Relaxed structures from a DFT study of the aqueous cleavage of the Si-Ge bond of Si(GeH3)(OH)2-GeH3 (a cluster model of SiGe) by acid hydrolysis with H3O⁺; 3 further explicit waters

They can include metastable forms and fragments. Learned potentials proposed many of the starting structures.

The reactants' complex (2 Ge, 17 H, 6 O and 1 Si atoms, charge +1, singlet), relaxed in B3LYP-D4 in a continuum of water:
26
pbc="F F F"
O 1.423 0.563 -0.902
Si -0.204 0.965 -0.947
O -0.845 0.941 0.589
Ge -1.19 -0.773 -2.265
Ge -0.454 3.203 -1.751
O 0.926 0.806 2.749
O -1.663 -1.58 1.371
O 2.193 -1.881 0.071
O 0.83 -1.699 2.206
H 1.961 -1.03 -0.374
H -1.226 0.083 0.899
H -0.556 -0.821 -3.67
H -0.976 -2.143 -1.586
H -2.707 -0.544 -2.42
H -1.944 3.593 -1.8
H 0.281 4.193 -0.823
H 0.134 3.336 -3.17
H 0.344 1.085 2.006
H 1.785 1.225 2.578
H 2.065 1.226 -0.6
H -2.381 -1.719 2.011
H -1.88 -2.136 0.603
H 1.393 -1.832 1.342
H 1.877 -2.581 -0.523
H -0.136 -1.767 1.925
H 0.951 -0.713 2.479

The products' complex (2 Ge, 17 H, 6 O and 1 Si atoms, charge +1, singlet), relaxed in B3LYP-D4 in a continuum of water:
26
pbc="F F F"
O -0.358 -1.615 -0.206
Si -0.316 -0.948 1.287
O 0.775 0.299 1.368
Ge 0.104 -2.68 2.864
Ge 2.486 0.294 -2.049
O -1.369 0.085 -2.187
O -1.717 -0.092 1.589
O 0.129 2.801 0.318
O -2.07 1.751 -0.311
H 1.373 1.355 -2.032
H 1.689 0.116 1.096
H 1.441 -3.369 2.535
H -1.022 -3.729 2.82
H 0.183 -2.089 4.284
H 3.627 0.766 -2.968
H 3.032 0.098 -0.623
H 1.921 -1.037 -2.57
H -2.049 -0.266 -2.786
H -0.678 -1.071 -0.965
H -0.662 0.426 -2.762
H -1.873 1.178 -1.126
H -2.519 -0.59 1.816
H 0.482 1.979 0.734
H 0.694 2.952 -0.458
H -1.19 2.29 -0.119
H -2.113 1.097 0.45

An intermediate (2 Ge, 17 H, 6 O and 1 Si atoms, charge +1, singlet), relaxed in B3LYP-D4 in a continuum of water:
26
pbc="F F F"
O -0.635 -0.702 2.931
Si 0.455 -0.68 1.704
O 0.181 0.788 1.012
Ge 2.711 -1.022 2.391
Ge 1.655 1.446 -1.773
O -1.848 0.916 -2.062
O -1.545 -1.562 -1.47
O 0.043 -1.791 0.521
O -2.033 1.795 0.358
H -0.648 -1.451 3.547
H 0.735 1.025 0.169
H 2.867 -2.42 3.018
H 3.104 0.042 3.432
H 3.644 -0.909 1.172
H 0.53 1.682 -2.905
H 2.459 0.368 -2.625
H 2.532 2.698 -2.216
H -2.521 1.113 -2.736
H -2.784 1.386 0.828
H -0.986 1.251 -2.412
H -2.411 -1.935 -1.218
H -0.918 -1.63 -0.656
H -1.683 -0.575 -1.727
H 0.318 -2.718 0.614
H -2.074 1.505 -0.621
H -1.147 1.379 0.723

An intermediate (2 Ge, 17 H, 6 O and 1 Si atoms, charge +1, singlet), relaxed in B3LYP-D4 in a continuum of water:
26
pbc="F F F"
O 0.749 -1.215 0.65
Si 0.162 -0.378 -0.743
O 0.329 1.338 -0.729
Ge -0.784 -1.628 -2.587
Ge 2.511 -0.566 -1.832
O 0.181 -0.633 3.012
O -1.403 -0.139 0.036
O -0.557 2.964 0.942
O -1.591 1.067 2.306
H 1.664 -1.531 0.599
H 1.177 1.67 -1.06
H -2.263 -2.077 -2.437
H 0.051 -2.903 -2.865
H -0.706 -0.78 -3.881
H 2.533 -0.932 -3.349
H 3.417 0.712 -1.774
H 3.427 -1.666 -1.197
H 0.421 -0.927 2.021
H -0.564 0.065 2.911
H -0.203 2.303 0.189
H -1.664 0.565 1.422
H -1.963 -0.929 0.024
H -1.036 2.354 1.611
H -1.222 3.558 0.547
H -0.188 -1.402 3.484
H -2.476 1.109 2.703
